Crystal record: NaMg2Cd2P3 (R-3m)

NaMg2Cd2P3 was modelled from KMg2Cd2As3 (R-3m; itself a constructed crystal) by replacing As by P, then replacing K by Na.

Method
The geometry is from HSE06 (420 eV cutoff) under symmetry constraints. Values from r2SCAN, the machine-learned potential MACE-MPA-0 and the hybrid r2SCAN0 follow a separate relaxation.

Computing times, on virtual CPUs of a shared Intel Xeon server
Method | k-points | One run
HSE06 | 6×6×6 | 82 s on 4 CPUs
r2SCAN | 6×6×6 | 46 s on 1 CPU
r2SCAN0 | 4×4×4 | 90 s on 2 CPUs
MACE-MPA-0 | n/a | under 1 s on 1 CPU
One run is the wall time to compute the 8-atom cell from scratch, at fixed geometry with those k-points, plus any analysis of its bands, orbitals and charges, which differs between methods. Semilocal runs correct the energies, forces and stresses of r2SCAN0 for a coarse k-mesh, and a single run's time leaves them out.

The formation energy's elemental references include orthorhombic P. r2SCAN0 is a global hybrid on r2SCAN. r2SCAN0 typically makes a semiconductor's gap 0.7 eV too wide.

Structure
The crystal is trigonal (R-3m). Its primitive cell in extended XYZ format, in Å:
8
Lattice="-2.1523 3.7278 0 2.1523 3.7278 0 -2.1523 -1.2426 -11.082" pbc="T T T"
Mg 0 2.485 -4.445
Mg -2.152 3.728 -6.637
Na 0 0 0
P -2.152 1.243 -5.541
P 0 2.485 -1.922
P -2.152 3.728 -9.16
Cd -2.152 1.243 -8.734
Cd 0 4.97 -2.348

Stability
At 0 K, HSE06 finds no imaginary vibration at the zone centre, though MACE-MPA-0 finds a vibration that is very soft or unstable.

Properties
Property | Method and value
Band gap (eV) | HSE06 gives 1.38, r2SCAN gives 1.13, r2SCAN0 gives 2.31
Formation energy (eV/atom) | HSE06 gives −0.499, r2SCAN gives −0.536, MACE-MPA-0 gives −0.421
Volume per atom (Å³) | HSE06 gives 22.23, r2SCAN gives 22.11, MACE-MPA-0 gives 22.34, r2SCAN0 gives 21.97
Bulk modulus (GPa) | MACE-MPA-0 gives 46
Harmonic-mean hole mass (m_e) | r2SCAN gives 0.20
Shear modulus (GPa) | MACE-MPA-0 gives 20

In HSE06 the gap is direct.